Relaxed surfaces of MgSnNi2 (Fm-3m)

Miller indices refer to the conventional cell with roughly a = 6.0 Å. A slab's termination, or an adsorbate's site, needn't be the most stable one. Unless it was free, the lattice is the bulk crystal's, which may come from another functional.

A (110) slab with O added as an adsorbate (Mg8Ni16OSn8), relaxed in RPBE with the first 16 atoms held:
33
Lattice="4.4143 6.2428 0 -4.4143 6.2428 0 0 0 20.9415" pbc="T T F"
Sn 0 3.121 5.72
Sn 0 9.364 5.72
Mg 0 0 5.771
Mg 0 6.243 5.771
Ni -2.207 4.492 6.135
Ni 2.207 4.492 6.135
Ni -2.207 7.994 6.135
Ni 2.207 7.994 6.135
Ni 0 1.61 7.993
Ni 0 4.633 7.993
Ni 0 7.853 7.993
Ni 0 10.876 7.993
Sn -2.207 6.243 8.073
Sn 2.207 6.243 8.073
Mg -2.207 3.121 8.293
Mg 2.207 3.121 8.293
Mg 0 6.245 10.171
Mg 0 12.484 10.171
Sn 0 3.121 10.301
Sn 0 9.364 10.368
Ni -2.197 4.634 10.538
Ni 2.197 4.634 10.538
Ni -2.217 7.851 10.538
Ni 2.217 7.851 10.538
Ni 0 7.649 12.331
Ni 0 11.079 12.331
Ni 0 1.29 12.398
Ni 0 4.953 12.398
Sn -2.207 6.243 12.727
Sn 2.207 6.243 12.727
Mg -2.009 3.121 12.849
Mg 2.009 3.121 12.849
O 0 3.121 13.271
